Relaxed structures from a DFT study of an adlayer of atomic Si on Si-terminated PtSi(011) (axes b < a < c)

They can include metastable forms and reference structures, such as a clean host or a free molecule. Learned potentials proposed many of the starting structures, and made any amorphous part.

A slab (Pt48Si49), relaxed in rev-vdW-DF2 with the first 48 atoms held:
97
Lattice="13.2958 0 0 -5.9615 11.8844 0 0 0 25" pbc="T T F"
Si 6.135 1.099 6
Si 12.101 1.52 6
Si 1.321 4.07 6
Si 7.286 4.491 6
Si -3.494 7.041 6
Si 2.472 7.462 6
Si 4.988 10.012 6
Si -2.342 10.433 6
Pt 3.877 0.831 6.859
Pt 8.06 2.352 6.859
Pt -0.938 3.802 6.859
Pt 3.245 5.323 6.859
Pt 7.544 6.773 6.859
Pt -1.569 8.294 6.859
Pt 2.729 9.744 6.859
Pt 6.912 11.265 6.859
Pt 10.164 0.376 7.21
Pt 1.167 1.826 7.21
Pt 5.35 3.347 7.21
Pt 9.648 4.797 7.21
Pt 0.535 6.318 7.21
Pt 4.834 7.768 7.21
Pt -4.279 9.289 7.21
Pt 0.019 10.739 7.21
Si 7.906 0.108 8.069
Si 10.422 2.658 8.069
Si 3.091 3.079 8.069
Si 5.607 5.629 8.069
Si -1.723 6.051 8.069
Si 0.793 8.601 8.069
Si 6.758 9.022 8.069
Si -4.021 11.572 8.069
Si 4.608 0.151 9.099
Si 7.124 2.701 9.099
Si -0.206 3.122 9.099
Si 2.31 5.672 9.099
Si 8.275 6.093 9.099
Si -2.505 8.643 9.099
Si 3.461 9.065 9.099
Si 5.977 11.615 9.099
Pt 0.567 0.984 9.958
Pt 4.866 2.433 9.958
Pt 9.049 3.955 9.958
Pt 0.051 5.405 9.958
Pt 4.234 6.926 9.958
Pt 8.533 8.376 9.958
Pt -0.58 9.897 9.958
Pt 3.719 11.347 9.958
Pt 11.166 1.96 10.247
Pt 6.949 0.471 10.254
Pt 2.144 3.444 10.262
Pt 6.363 4.938 10.258
Pt -2.687 6.41 10.286
Pt 1.544 7.907 10.277
Pt 5.807 9.39 10.267
Pt -3.267 10.885 10.268
Si 2.848 1.302 11.123
Si 8.925 1.643 11.117
Si -1.938 4.261 11.091
Si 4.136 4.611 11.123
Si 6.508 7.244 11.115
Si -0.69 7.594 11.113
Si 1.699 10.216 11.126
Si 7.798 10.554 11.117
Si -0.416 1.231 12.28
Si 5.542 1.665 12.293
Si 8.057 4.213 12.299
Si 0.751 4.614 12.274
Si 3.244 7.171 12.293
Si 9.199 7.621 12.263
Si -1.558 10.167 12.297
Si 4.38 10.552 12.289
Pt 10.55 0.973 13.024
Pt 1.563 2.432 13.046
Pt 10.021 5.465 13.028
Pt 5.215 8.382 13.05
Pt -3.895 9.914 13.047
Pt 0.421 11.38 13.042
Pt 5.739 3.965 13.054
Pt 0.925 6.922 13.078
Pt 3.589 0.438 13.206
Pt 7.852 1.921 13.24
Pt -1.222 3.405 13.185
Pt 3.039 4.876 13.207
Pt 7.237 6.394 13.195
Pt -1.777 7.89 13.195
Pt 2.431 9.339 13.205
Pt 6.695 10.825 13.196
Si 9.807 3.077 14.124
Si -0.945 5.713 14.094
Si 1.304 0.181 14.162
Si 3.832 2.727 14.175
Si 4.968 6.127 14.175
Si 7.494 8.679 14.166
Si 0.157 9.123 14.178
Si 2.676 11.625 14.181
Si 10.611 4.852 15.482

A slab (Pt48Si49), relaxed in rev-vdW-DF2 with the first 48 atoms held:
97
Lattice="13.2958 0 0 -5.9615 11.8844 0 0 0 25" pbc="T T F"
Si 6.135 1.099 6
Si 12.101 1.52 6
Si 1.321 4.07 6
Si 7.286 4.491 6
Si -3.494 7.041 6
Si 2.472 7.462 6
Si 4.988 10.012 6
Si -2.342 10.433 6
Pt 3.877 0.831 6.859
Pt 8.06 2.352 6.859
Pt -0.938 3.802 6.859
Pt 3.245 5.323 6.859
Pt 7.544 6.773 6.859
Pt -1.569 8.294 6.859
Pt 2.729 9.744 6.859
Pt 6.912 11.265 6.859
Pt 10.164 0.376 7.21
Pt 1.167 1.826 7.21
Pt 5.35 3.347 7.21
Pt 9.648 4.797 7.21
Pt 0.535 6.318 7.21
Pt 4.834 7.768 7.21
Pt -4.279 9.289 7.21
Pt 0.019 10.739 7.21
Si 7.906 0.108 8.069
Si 10.422 2.658 8.069
Si 3.091 3.079 8.069
Si 5.607 5.629 8.069
Si -1.723 6.051 8.069
Si 0.793 8.601 8.069
Si 6.758 9.022 8.069
Si -4.021 11.572 8.069
Si 4.608 0.151 9.099
Si 7.124 2.701 9.099
Si -0.206 3.122 9.099
Si 2.31 5.672 9.099
Si 8.275 6.093 9.099
Si -2.505 8.643 9.099
Si 3.461 9.065 9.099
Si 5.977 11.615 9.099
Pt 0.567 0.984 9.958
Pt 4.866 2.433 9.958
Pt 9.049 3.955 9.958
Pt 0.051 5.405 9.958
Pt 4.234 6.926 9.958
Pt 8.533 8.376 9.958
Pt -0.58 9.897 9.958
Pt 3.719 11.347 9.958
Pt 6.956 0.473 10.264
Pt 11.177 1.964 10.257
Pt 2.15 3.449 10.282
Pt 6.354 4.942 10.262
Pt -2.681 6.415 10.274
Pt 1.542 7.915 10.264
Pt 5.809 9.383 10.273
Pt -3.265 10.881 10.257
Si 2.856 1.296 11.127
Si 8.95 1.636 11.122
Si -1.976 4.267 11.109
Si 6.524 7.239 11.116
Si -0.712 7.613 11.111
Si 1.704 10.215 11.125
Si 7.805 10.548 11.122
Si 4.121 4.615 11.196
Si 0.751 4.575 12.234
Si -0.415 1.206 12.287
Si 5.551 1.643 12.284
Si 8.072 4.187 12.288
Si 3.298 7.164 12.264
Si 9.242 7.58 12.283
Si -1.56 10.125 12.307
Si 4.412 10.555 12.297
Pt 10.559 0.983 13.031
Pt 1.561 2.401 13.038
Pt 5.735 3.964 13.034
Pt 1.011 6.951 12.959
Pt -3.88 9.889 13.033
Pt 0.418 11.338 13.043
Pt 10.037 5.381 13.087
Pt 5.243 8.355 13.063
Pt 3.602 0.426 13.206
Pt 7.851 1.898 13.202
Pt -1.22 3.393 13.166
Pt 7.294 6.371 13.191
Pt -1.748 7.82 13.241
Pt 2.468 9.358 13.201
Pt 6.709 10.794 13.206
Pt 3.002 4.836 13.441
Si 1.313 0.163 14.161
Si 3.897 2.68 14.234
Si 9.798 3.125 14.173
Si -0.987 5.659 14.161
Si 5.032 6.119 14.168
Si 7.534 8.66 14.188
Si 0.175 9.081 14.173
Si 2.694 11.638 14.178
Si 1.297 5.636 15.057

A slab (Pt48Si49), relaxed in rev-vdW-DF2 with the first 48 atoms held:
97
Lattice="13.2958 0 0 -5.9615 11.8844 0 0 0 25" pbc="T T F"
Si 6.135 1.099 6
Si 12.101 1.52 6
Si 1.321 4.07 6
Si 7.286 4.491 6
Si -3.494 7.041 6
Si 2.472 7.462 6
Si 4.988 10.012 6
Si -2.342 10.433 6
Pt 3.877 0.831 6.859
Pt 8.06 2.352 6.859
Pt -0.938 3.802 6.859
Pt 3.245 5.323 6.859
Pt 7.544 6.773 6.859
Pt -1.569 8.294 6.859
Pt 2.729 9.744 6.859
Pt 6.912 11.265 6.859
Pt 10.164 0.376 7.21
Pt 1.167 1.826 7.21
Pt 5.35 3.347 7.21
Pt 9.648 4.797 7.21
Pt 0.535 6.318 7.21
Pt 4.834 7.768 7.21
Pt -4.279 9.289 7.21
Pt 0.019 10.739 7.21
Si 7.906 0.108 8.069
Si 10.422 2.658 8.069
Si 3.091 3.079 8.069
Si 5.607 5.629 8.069
Si -1.723 6.051 8.069
Si 0.793 8.601 8.069
Si 6.758 9.022 8.069
Si -4.021 11.572 8.069
Si 4.608 0.151 9.099
Si 7.124 2.701 9.099
Si -0.206 3.122 9.099
Si 2.31 5.672 9.099
Si 8.275 6.093 9.099
Si -2.505 8.643 9.099
Si 3.461 9.065 9.099
Si 5.977 11.615 9.099
Pt 0.567 0.984 9.958
Pt 4.866 2.433 9.958
Pt 9.049 3.955 9.958
Pt 0.051 5.405 9.958
Pt 4.234 6.926 9.958
Pt 8.533 8.376 9.958
Pt -0.58 9.897 9.958
Pt 3.719 11.347 9.958
Pt 6.965 0.478 10.281
Pt 11.169 1.972 10.263
Pt 2.133 3.445 10.275
Pt 6.355 4.944 10.265
Pt -2.672 6.412 10.273
Pt 1.55 7.91 10.257
Pt 5.808 9.387 10.264
Pt -3.267 10.878 10.258
Si 2.84 1.297 11.109
Si -1.957 4.268 11.116
Si 4.103 4.641 11.112
Si 6.518 7.244 11.125
Si -0.676 7.577 11.123
Si 1.709 10.21 11.127
Si 7.803 10.55 11.123
Si 8.936 1.644 11.194
Si 5.565 1.608 12.234
Si -0.41 1.217 12.289
Si 8.113 4.196 12.263
Si 0.763 4.611 12.283
Si 3.257 7.155 12.306
Si 9.229 7.586 12.296
Si -1.564 10.12 12.287
Si 4.405 10.558 12.284
Pt 10.547 0.994 13.037
Pt 5.83 3.983 12.966
Pt 0.938 6.918 13.033
Pt 5.233 8.367 13.045
Pt -3.885 9.897 13.033
Pt 0.413 11.315 13.038
Pt 1.557 2.413 13.088
Pt 10.059 5.385 13.065
Pt 3.595 0.423 13.166
Pt -1.186 3.401 13.191
Pt 3.07 4.851 13.244
Pt 7.286 6.392 13.201
Pt -1.771 7.824 13.208
Pt 2.457 9.342 13.205
Pt 6.703 10.814 13.202
Pt 7.817 1.866 13.436
Si 1.317 0.154 14.171
Si 3.827 2.689 14.16
Si 9.848 3.149 14.168
Si -0.946 5.69 14.19
Si 4.995 6.111 14.176
Si 7.507 8.671 14.182
Si 0.169 9.076 14.159
Si 2.752 11.595 14.234
Si 6.112 2.663 15.061

A slab (Pt48Si52), relaxed in rev-vdW-DF2 with the first 48 atoms held:
100
Lattice="13.2958 0 0 -5.9615 11.8844 0 0 0 25" pbc="T T F"
Si 6.135 1.099 6
Si 12.101 1.52 6
Si 1.321 4.07 6
Si 7.286 4.491 6
Si -3.494 7.041 6
Si 2.472 7.462 6
Si 4.988 10.012 6
Si -2.342 10.433 6
Pt 3.877 0.831 6.859
Pt 8.06 2.352 6.859
Pt -0.938 3.802 6.859
Pt 3.245 5.323 6.859
Pt 7.544 6.773 6.859
Pt -1.569 8.294 6.859
Pt 2.729 9.744 6.859
Pt 6.912 11.265 6.859
Pt 10.164 0.376 7.21
Pt 1.167 1.826 7.21
Pt 5.35 3.347 7.21
Pt 9.648 4.797 7.21
Pt 0.535 6.318 7.21
Pt 4.834 7.768 7.21
Pt -4.279 9.289 7.21
Pt 0.019 10.739 7.21
Si 7.906 0.108 8.069
Si 10.422 2.658 8.069
Si 3.091 3.079 8.069
Si 5.607 5.629 8.069
Si -1.723 6.051 8.069
Si 0.793 8.601 8.069
Si 6.758 9.022 8.069
Si -4.021 11.572 8.069
Si 4.608 0.151 9.099
Si 7.124 2.701 9.099
Si -0.206 3.122 9.099
Si 2.31 5.672 9.099
Si 8.275 6.093 9.099
Si -2.505 8.643 9.099
Si 3.461 9.065 9.099
Si 5.977 11.615 9.099
Pt 0.567 0.984 9.958
Pt 4.866 2.433 9.958
Pt 9.049 3.955 9.958
Pt 0.051 5.405 9.958
Pt 4.234 6.926 9.958
Pt 8.533 8.376 9.958
Pt -0.58 9.897 9.958
Pt 3.719 11.347 9.958
Pt 6.954 0.455 10.284
Pt 11.163 1.967 10.289
Pt 2.144 3.439 10.267
Pt 6.368 4.939 10.265
Pt -2.666 6.415 10.284
Pt 1.545 7.925 10.269
Pt 5.808 9.382 10.275
Pt -3.268 10.897 10.258
Si -1.959 4.266 11.133
Si 4.133 4.615 11.116
Si 6.505 7.237 11.126
Si 1.76 10.208 11.123
Si 7.759 10.607 11.102
Si 2.85 1.293 11.187
Si 8.922 1.656 11.177
Si -0.69 7.579 11.193
Si 5.53 1.683 12.239
Si 9.258 7.551 12.233
Si -1.525 10.126 12.214
Si -0.434 1.215 12.306
Si 8.066 4.202 12.286
Si 0.734 4.612 12.268
Si 3.284 7.167 12.272
Si 4.443 10.543 12.275
Pt -3.814 9.936 12.884
Pt 1.55 2.434 13.042
Pt 5.73 3.98 13.039
Pt 0.931 6.911 13.019
Pt 0.413 11.379 13.003
Pt 10.534 0.952 13.101
Pt 10.052 5.375 13.052
Pt 5.254 8.344 13.086
Pt -1.2 3.401 13.213
Pt 3.041 4.907 13.203
Pt 7.29 6.391 13.201
Pt 2.515 9.335 13.225
Pt 7.825 1.971 13.316
Pt 6.754 10.805 13.251
Pt 3.58 0.478 13.427
Pt -1.785 7.829 13.452
Si 3.831 2.801 14.199
Si 9.827 3.154 14.167
Si 4.988 6.126 14.216
Si 7.572 8.665 14.181
Si 0.313 9.037 14.222
Si 1.266 0.235 14.277
Si -0.879 5.664 14.27
Si 2.826 11.535 14.283
Si -3.392 8.805 15.038
Si -0.957 11.348 15.12
Si 7.02 0.77 15.369
Si -1.157 9.114 16.119

A slab (Pt48Si52), relaxed in rev-vdW-DF2 with the first 48 atoms held:
100
Lattice="13.2958 0 0 -5.9615 11.8844 0 0 0 25" pbc="T T F"
Si 6.135 1.099 6
Si 12.101 1.52 6
Si 1.321 4.07 6
Si 7.286 4.491 6
Si -3.494 7.041 6
Si 2.472 7.462 6
Si 4.988 10.012 6
Si -2.342 10.433 6
Pt 3.877 0.831 6.859
Pt 8.06 2.352 6.859
Pt -0.938 3.802 6.859
Pt 3.245 5.323 6.859
Pt 7.544 6.773 6.859
Pt -1.569 8.294 6.859
Pt 2.729 9.744 6.859
Pt 6.912 11.265 6.859
Pt 10.164 0.376 7.21
Pt 1.167 1.826 7.21
Pt 5.35 3.347 7.21
Pt 9.648 4.797 7.21
Pt 0.535 6.318 7.21
Pt 4.834 7.768 7.21
Pt -4.279 9.289 7.21
Pt 0.019 10.739 7.21
Si 7.906 0.108 8.069
Si 10.422 2.658 8.069
Si 3.091 3.079 8.069
Si 5.607 5.629 8.069
Si -1.723 6.051 8.069
Si 0.793 8.601 8.069
Si 6.758 9.022 8.069
Si -4.021 11.572 8.069
Si 4.608 0.151 9.099
Si 7.124 2.701 9.099
Si -0.206 3.122 9.099
Si 2.31 5.672 9.099
Si 8.275 6.093 9.099
Si -2.505 8.643 9.099
Si 3.461 9.065 9.099
Si 5.977 11.615 9.099
Pt 0.567 0.984 9.958
Pt 4.866 2.433 9.958
Pt 9.049 3.955 9.958
Pt 0.051 5.405 9.958
Pt 4.234 6.926 9.958
Pt 8.533 8.376 9.958
Pt -0.58 9.897 9.958
Pt 3.719 11.347 9.958
Pt 6.946 0.457 10.257
Pt 11.174 1.957 10.278
Pt 2.127 3.438 10.278
Pt 6.35 4.928 10.257
Pt -2.683 6.4 10.257
Pt 1.545 7.899 10.278
Pt 5.794 9.38 10.278
Pt -3.279 10.87 10.257
Si 2.872 1.296 11.103
Si 8.925 1.663 11.103
Si -1.951 4.262 11.109
Si 4.11 4.624 11.109
Si 6.539 7.238 11.103
Si -0.704 7.605 11.103
Si 1.716 10.204 11.109
Si 7.777 10.567 11.109
Si -0.364 1.294 12.281
Si 5.553 1.674 12.274
Si 8.057 4.233 12.274
Si 0.739 4.714 12.282
Si 3.304 7.236 12.281
Si 9.22 7.617 12.274
Si -1.571 10.175 12.274
Si 4.406 10.656 12.282
Pt 10.639 1.065 13.037
Pt 1.565 2.563 13.037
Pt 1.01 7.008 13.037
Pt 5.232 8.505 13.038
Pt 5.758 3.973 13.05
Pt 10.019 5.446 13.052
Pt -3.871 9.916 13.05
Pt 0.391 11.387 13.051
Pt 3.588 0.47 13.208
Pt 7.86 1.935 13.204
Pt -1.189 3.483 13.235
Pt 3.066 4.96 13.232
Pt 7.255 6.412 13.207
Pt -1.769 7.878 13.205
Pt 2.478 9.425 13.235
Pt 6.734 10.902 13.232
Si 3.892 2.769 14.126
Si 9.776 3.237 14.126
Si -1.03 5.73 14.15
Si 5.003 6.107 14.149
Si 7.56 8.711 14.126
Si 0.147 9.18 14.127
Si 1.335 0.166 14.15
Si 2.638 11.672 14.15
Si 9.875 1.28 15.506
Si 2.103 1.974 15.503
Si 0.245 7.222 15.505
Si 5.769 7.913 15.504

A slab (Pt48Si52), relaxed in rev-vdW-DF2 with the first 48 atoms held:
100
Lattice="13.2958 0 0 -5.9615 11.8844 0 0 0 25" pbc="T T F"
Si 6.135 1.099 6
Si 12.101 1.52 6
Si 1.321 4.07 6
Si 7.286 4.491 6
Si -3.494 7.041 6
Si 2.472 7.462 6
Si 4.988 10.012 6
Si -2.342 10.433 6
Pt 3.877 0.831 6.859
Pt 8.06 2.352 6.859
Pt -0.938 3.802 6.859
Pt 3.245 5.323 6.859
Pt 7.544 6.773 6.859
Pt -1.569 8.294 6.859
Pt 2.729 9.744 6.859
Pt 6.912 11.265 6.859
Pt 10.164 0.376 7.21
Pt 1.167 1.826 7.21
Pt 5.35 3.347 7.21
Pt 9.648 4.797 7.21
Pt 0.535 6.318 7.21
Pt 4.834 7.768 7.21
Pt -4.279 9.289 7.21
Pt 0.019 10.739 7.21
Si 7.906 0.108 8.069
Si 10.422 2.658 8.069
Si 3.091 3.079 8.069
Si 5.607 5.629 8.069
Si -1.723 6.051 8.069
Si 0.793 8.601 8.069
Si 6.758 9.022 8.069
Si -4.021 11.572 8.069
Si 4.608 0.151 9.099
Si 7.124 2.701 9.099
Si -0.206 3.122 9.099
Si 2.31 5.672 9.099
Si 8.275 6.093 9.099
Si -2.505 8.643 9.099
Si 3.461 9.065 9.099
Si 5.977 11.615 9.099
Pt 0.567 0.984 9.958
Pt 4.866 2.433 9.958
Pt 9.049 3.955 9.958
Pt 0.051 5.405 9.958
Pt 4.234 6.926 9.958
Pt 8.533 8.376 9.958
Pt -0.58 9.897 9.958
Pt 3.719 11.347 9.958
Pt 6.957 0.464 10.246
Pt 5.801 9.382 10.245
Pt 11.172 1.97 10.285
Pt 2.136 3.446 10.295
Pt 6.348 4.942 10.285
Pt -2.671 6.412 10.26
Pt 1.556 7.914 10.277
Pt -3.282 10.873 10.264
Si 8.933 1.652 11.142
Si -1.965 4.276 11.132
Si 4.103 4.647 11.133
Si 6.517 7.248 11.133
Si -0.672 7.565 11.111
Si 1.754 10.209 11.122
Si 7.77 10.575 11.122
Si 2.831 1.289 11.169
Si 5.467 1.716 12.212
Si -1.576 10.111 12.19
Si -0.431 1.242 12.304
Si 8.088 4.241 12.27
Si 0.75 4.615 12.301
Si 3.23 7.197 12.301
Si 9.216 7.6 12.293
Si 4.393 10.586 12.303
Pt 0.356 11.423 12.899
Pt 5.786 4.002 13.025
Pt 10.054 5.425 13.037
Pt 5.204 8.404 13.017
Pt -3.837 9.891 13.041
Pt 10.514 0.999 13.097
Pt 1.552 2.428 13.135
Pt 0.93 6.908 13.087
Pt 7.796 1.975 13.219
Pt -1.211 3.408 13.207
Pt 7.27 6.428 13.226
Pt -1.74 7.844 13.195
Pt 6.722 10.836 13.234
Pt 3.592 0.444 13.312
Pt 3.059 4.896 13.253
Pt 2.42 9.4 13.264
Si 9.805 3.186 14.197
Si -0.977 5.686 14.194
Si 4.975 6.168 14.189
Si 7.482 8.703 14.212
Si 0.177 9.095 14.193
Si 1.201 0.279 14.292
Si 3.83 2.754 14.279
Si 2.714 11.649 14.276
Si -0.869 11.069 15.112
Si 6.817 0.802 15.371
Si -3.278 10.642 15.385
Si 5.918 3.115 15.475

A slab (Pt48Si52), relaxed in rev-vdW-DF2 with the first 48 atoms held:
100
Lattice="13.2958 0 0 -5.9615 11.8844 0 0 0 25" pbc="T T F"
Si 6.135 1.099 6
Si 12.101 1.52 6
Si 1.321 4.07 6
Si 7.286 4.491 6
Si -3.494 7.041 6
Si 2.472 7.462 6
Si 4.988 10.012 6
Si -2.342 10.433 6
Pt 3.877 0.831 6.859
Pt 8.06 2.352 6.859
Pt -0.938 3.802 6.859
Pt 3.245 5.323 6.859
Pt 7.544 6.773 6.859
Pt -1.569 8.294 6.859
Pt 2.729 9.744 6.859
Pt 6.912 11.265 6.859
Pt 10.164 0.376 7.21
Pt 1.167 1.826 7.21
Pt 5.35 3.347 7.21
Pt 9.648 4.797 7.21
Pt 0.535 6.318 7.21
Pt 4.834 7.768 7.21
Pt -4.279 9.289 7.21
Pt 0.019 10.739 7.21
Si 7.906 0.108 8.069
Si 10.422 2.658 8.069
Si 3.091 3.079 8.069
Si 5.607 5.629 8.069
Si -1.723 6.051 8.069
Si 0.793 8.601 8.069
Si 6.758 9.022 8.069
Si -4.021 11.572 8.069
Si 4.608 0.151 9.099
Si 7.124 2.701 9.099
Si -0.206 3.122 9.099
Si 2.31 5.672 9.099
Si 8.275 6.093 9.099
Si -2.505 8.643 9.099
Si 3.461 9.065 9.099
Si 5.977 11.615 9.099
Pt 0.567 0.984 9.958
Pt 4.866 2.433 9.958
Pt 9.049 3.955 9.958
Pt 0.051 5.405 9.958
Pt 4.234 6.926 9.958
Pt 8.533 8.376 9.958
Pt -0.58 9.897 9.958
Pt 3.719 11.347 9.958
Pt 2.132 3.434 10.247
Pt 6.952 0.458 10.287
Pt 11.19 1.979 10.28
Pt 6.347 4.936 10.291
Pt -2.658 6.39 10.271
Pt 1.565 7.913 10.275
Pt 5.799 9.389 10.292
Pt -3.277 10.898 10.302
Si 2.896 1.308 11.11
Si 8.957 1.637 11.137
Si 6.489 7.243 11.116
Si -0.684 7.604 11.101
Si 1.718 10.213 11.138
Si 7.766 10.589 11.095
Si -1.94 4.24 11.236
Si 4.1 4.63 11.151
Si 0.686 4.679 12.244
Si 9.168 7.575 12.199
Si -0.46 1.261 12.263
Si 5.564 1.613 12.285
Si 8.036 4.156 12.268
Si 3.256 7.206 12.277
Si -1.528 10.134 12.256
Si 4.423 10.585 12.297
Pt 1.559 2.536 12.924
Pt 10 5.333 13.015
Pt 0.907 6.97 13.03
Pt -3.836 9.959 13.028
Pt 10.561 1.012 13.051
Pt 5.71 3.93 13.08
Pt 5.229 8.37 13.109
Pt 0.385 11.294 13.14
Pt 3.603 0.463 13.223
Pt 7.837 1.87 13.22
Pt 7.27 6.365 13.178
Pt -1.901 7.813 13.205
Pt 2.49 9.383 13.229
Pt 6.745 10.819 13.221
Pt 3.029 4.98 13.276
Pt -1.22 3.458 13.568
Si 1.294 0.257 14.158
Si 9.707 3.193 14.249
Si 5.011 6.126 14.159
Si 7.514 8.641 14.184
Si 0.205 9.054 14.21
Si 2.732 11.647 14.209
Si 3.974 2.639 14.257
Si -0.908 5.818 14.284
Si 0.307 2.306 15.144
Si -3.467 8.648 15.076
Si 2.215 3.756 15.313
Si -1.209 7.821 15.762

A slab (Pt48Si56), relaxed in rev-vdW-DF2 with the first 48 atoms held:
104
Lattice="13.2958 0 0 -5.9615 11.8844 0 0 0 25" pbc="T T F"
Si 6.135 1.099 6
Si 12.101 1.52 6
Si 1.321 4.07 6
Si 7.286 4.491 6
Si -3.494 7.041 6
Si 2.472 7.462 6
Si 4.988 10.012 6
Si -2.342 10.433 6
Pt 3.877 0.831 6.859
Pt 8.06 2.352 6.859
Pt -0.938 3.802 6.859
Pt 3.245 5.323 6.859
Pt 7.544 6.773 6.859
Pt -1.569 8.294 6.859
Pt 2.729 9.744 6.859
Pt 6.912 11.265 6.859
Pt 10.164 0.376 7.21
Pt 1.167 1.826 7.21
Pt 5.35 3.347 7.21
Pt 9.648 4.797 7.21
Pt 0.535 6.318 7.21
Pt 4.834 7.768 7.21
Pt -4.279 9.289 7.21
Pt 0.019 10.739 7.21
Si 7.906 0.108 8.069
Si 10.422 2.658 8.069
Si 3.091 3.079 8.069
Si 5.607 5.629 8.069
Si -1.723 6.051 8.069
Si 0.793 8.601 8.069
Si 6.758 9.022 8.069
Si -4.021 11.572 8.069
Si 4.608 0.151 9.099
Si 7.124 2.701 9.099
Si -0.206 3.122 9.099
Si 2.31 5.672 9.099
Si 8.275 6.093 9.099
Si -2.505 8.643 9.099
Si 3.461 9.065 9.099
Si 5.977 11.615 9.099
Pt 0.567 0.984 9.958
Pt 4.866 2.433 9.958
Pt 9.049 3.955 9.958
Pt 0.051 5.405 9.958
Pt 4.234 6.926 9.958
Pt 8.533 8.376 9.958
Pt -0.58 9.897 9.958
Pt 3.719 11.347 9.958
Pt 2.142 3.418 10.249
Pt 6.935 0.451 10.266
Pt 11.163 1.976 10.313
Pt 6.362 4.965 10.299
Pt -2.666 6.408 10.256
Pt 1.561 7.918 10.306
Pt 5.813 9.362 10.299
Pt -3.271 10.889 10.28
Si 4.098 4.644 11.115
Si -0.679 7.598 11.093
Si 1.737 10.218 11.126
Si 7.759 10.6 11.117
Si 2.892 1.285 11.169
Si 8.912 1.646 11.155
Si -1.891 4.245 11.184
Si 6.531 7.235 11.258
Si -0.492 1.207 12.245
Si 8.01 4.168 12.2
Si 0.665 4.671 12.218
Si -1.574 10.165 12.24
Si 5.523 1.676 12.259
Si 3.238 7.191 12.304
Si 9.138 7.658 12.261
Si 4.379 10.54 12.293
Pt 9.97 5.401 12.819
Pt 1.465 2.505 12.9
Pt -3.866 9.997 12.947
Pt 5.744 4.006 12.995
Pt 10.483 0.962 13.06
Pt 0.895 6.935 13.105
Pt -1.827 7.856 13.136
Pt 5.2 8.338 13.139
Pt 0.334 11.382 13.061
Pt 2.419 9.384 13.245
Pt 6.676 10.846 13.235
Pt 7.822 1.962 13.301
Pt 3.005 4.904 13.268
Pt 3.551 0.558 13.37
Pt -1.261 3.385 13.49
Pt 7.33 6.428 13.56
Si 9.71 3.282 14.197
Si 4.989 6.095 14.233
Si 0.119 9.12 14.181
Si 4.002 2.777 14.251
Si 7.524 8.785 14.294
Si 2.827 11.579 14.309
Si 1.266 0.138 14.385
Si -0.392 5.452 14.567
Si 0.252 2.27 15.133
Si 8.918 5.384 15.164
Si 6.832 0.668 15.27
Si 1.583 4.263 15.344
Si -2.307 6.587 15.317
Si -4.033 9.962 15.508
Si -1.84 8.862 15.582
Si 3.878 4.581 15.9

A slab (Pt48Si56), relaxed in rev-vdW-DF2 with the first 48 atoms held:
104
Lattice="13.2958 0 0 -5.9615 11.8844 0 0 0 25" pbc="T T F"
Si 6.135 1.099 6
Si 12.101 1.52 6
Si 1.321 4.07 6
Si 7.286 4.491 6
Si -3.494 7.041 6
Si 2.472 7.462 6
Si 4.988 10.012 6
Si -2.342 10.433 6
Pt 3.877 0.831 6.859
Pt 8.06 2.352 6.859
Pt -0.938 3.802 6.859
Pt 3.245 5.323 6.859
Pt 7.544 6.773 6.859
Pt -1.569 8.294 6.859
Pt 2.729 9.744 6.859
Pt 6.912 11.265 6.859
Pt 10.164 0.376 7.21
Pt 1.167 1.826 7.21
Pt 5.35 3.347 7.21
Pt 9.648 4.797 7.21
Pt 0.535 6.318 7.21
Pt 4.834 7.768 7.21
Pt -4.279 9.289 7.21
Pt 0.019 10.739 7.21
Si 7.906 0.108 8.069
Si 10.422 2.658 8.069
Si 3.091 3.079 8.069
Si 5.607 5.629 8.069
Si -1.723 6.051 8.069
Si 0.793 8.601 8.069
Si 6.758 9.022 8.069
Si -4.021 11.572 8.069
Si 4.608 0.151 9.099
Si 7.124 2.701 9.099
Si -0.206 3.122 9.099
Si 2.31 5.672 9.099
Si 8.275 6.093 9.099
Si -2.505 8.643 9.099
Si 3.461 9.065 9.099
Si 5.977 11.615 9.099
Pt 0.567 0.984 9.958
Pt 4.866 2.433 9.958
Pt 9.049 3.955 9.958
Pt 0.051 5.405 9.958
Pt 4.234 6.926 9.958
Pt 8.533 8.376 9.958
Pt -0.58 9.897 9.958
Pt 3.719 11.347 9.958
Pt 6.962 0.472 10.263
Pt 11.158 1.973 10.254
Pt 2.153 3.441 10.305
Pt 6.365 4.924 10.289
Pt -2.684 6.426 10.267
Pt 1.526 7.902 10.299
Pt 5.823 9.375 10.258
Pt -3.283 10.873 10.259
Si 2.865 1.282 11.137
Si -1.956 4.279 11.131
Si 4.122 4.661 11.141
Si 1.765 10.191 11.102
Si 7.777 10.581 11.139
Si 8.892 1.706 11.17
Si 6.545 7.219 11.155
Si -0.708 7.579 11.193
Si 5.557 1.671 12.208
Si 9.156 7.634 12.242
Si -1.466 10.117 12.207
Si 4.428 10.52 12.206
Si -0.404 1.215 12.256
Si 0.7 4.609 12.277
Si 3.24 7.134 12.329
Si 8.158 4.202 12.388
Pt 10.59 0.907 12.902
Pt 5.157 8.418 12.926
Pt 0.47 11.436 12.918
Pt 5.856 3.904 12.979
Pt 10.038 5.559 12.967
Pt -3.757 9.946 12.951
Pt 1.514 2.429 13.098
Pt 0.891 6.881 13.091
Pt -1.269 3.424 13.238
Pt 3.022 4.89 13.233
Pt 3.681 0.455 13.264
Pt 7.195 6.473 13.315
Pt 2.396 9.322 13.257
Pt 6.797 10.802 13.292
Pt -1.707 7.959 13.444
Pt 7.96 1.923 13.475
Si 2.841 11.514 14.097
Si 3.686 2.742 14.188
Si -0.953 5.707 14.168
Si 1.257 0.271 14.251
Si 7.604 8.682 14.348
Si 0.232 9.219 14.36
Si 10.058 2.578 14.626
Si 5.031 5.586 14.553
Si -3.363 8.678 15.171
Si -0.642 11.358 15.196
Si 10.461 4.831 15.298
Si 5.53 7.782 15.255
Si -3.017 11.027 15.483
Si 6.659 1.427 15.618
Si 5.374 3.405 15.588
Si 8.913 0.98 16.037
